Relaxed surfaces of SnTe (Fm-3m)

Miller indices refer to the conventional cell with roughly a = 6.3 Å. A slab's termination, or an adsorbate's site, needn't be the most stable one. Unless it was free, the lattice is the bulk crystal's, which may come from another functional.

A (100) slab (5 Sn and 5 Te atoms), relaxed in r2SCAN+rVV10:
10
Lattice="4.4752 0 0 0 4.4752 0 0 0 26.9376" pbc="T T F"
Te 2.238 2.238 7.215
Sn 0 0 7.288
Sn 2.238 2.238 10.228
Te 0 0 10.274
Sn 0 0 13.469
Te 2.238 2.238 13.469
Te 0 0 16.663
Sn 2.238 2.238 16.71
Sn 0 0 19.65
Te 2.238 2.238 19.723

A (110) slab (14 Sn and 14 Te atoms), relaxed in r2SCAN+rVV10:
28
Lattice="6.3288 0 0 0 8.9503 0 0 0 29.943" pbc="T T F"
Te 3.164 8.939 7.176
Sn 0 0.012 7.432
Sn 3.164 2.029 9.322
Te 0 6.698 9.328
Sn 3.164 6.912 9.322
Te 0 2.203 9.357
Sn 0 8.901 11.485
Te 3.164 8.949 11.543
Te 3.164 4.472 11.667
Sn 0 4.554 11.709
Te 0 2.234 13.831
Sn 3.164 6.585 13.846
Te 0 6.705 13.841
Sn 3.164 2.344 13.86
Te 3.164 0.008 16.102
Sn 0 0.128 16.097
Sn 0 4.369 16.083
Te 3.164 4.478 16.112
Sn 3.164 2.159 18.234
Te 0 2.24 18.276
Te 0 6.714 18.4
Sn 3.164 6.762 18.458
Te 3.164 0.015 20.615
Te 3.164 4.509 20.586
Sn 0 4.683 20.621
Sn 0 8.751 20.621
Sn 3.164 6.701 22.511
Te 0 6.724 22.767

A (111) slab (8 Sn and 8 Te atoms), relaxed in r2SCAN+rVV10:
16
Lattice="4.4752 0 0 0 7.7512 0 0 0 28.8958" pbc="T T F"
Sn 0 7.701 7.474
Te 2.238 1.27 8.917
Te 0 5.129 8.881
Sn 2.238 6.324 10.544
Sn 0 2.629 10.993
Te 2.238 3.872 12.62
Te 0 7.734 12.601
Sn 2.238 1.186 14.287
Sn 0 5.273 14.609
Te 0 2.587 16.276
Te 2.238 6.477 16.294
Sn 2.238 3.831 17.903
Sn 0 0.135 18.352
Te 2.238 1.331 20.015
Te 0 5.19 19.978
Sn 2.238 6.51 21.422

A (210) slab (11 Sn and 11 Te atoms), relaxed in r2SCAN+rVV10:
22
Lattice="6.3288 0 0 -3.1644 7.0758 0 0 0 28.4317" pbc="T T F"
Te 0 7.024 7.197
Sn 0 0.032 7.416
Te 0 2.754 8.528
Sn 3.164 2.565 8.572
Sn 0 5.713 9.853
Te 3.164 5.672 9.982
Sn 0 1.432 11.318
Te 3.164 1.432 11.353
Te 0 4.254 12.821
Sn 3.164 4.25 12.914
Te 0 0 14.216
Sn 3.164 0 14.216
Sn 0 2.826 15.518
Te 3.164 2.822 15.611
Te 0 5.643 17.079
Sn 3.164 5.644 17.113
Te 0 1.403 18.45
Sn 3.164 1.363 18.579
Te 3.164 4.322 19.904
Sn 0 4.511 19.86
Sn 3.164 7.043 21.016
Te 3.164 0.052 21.235
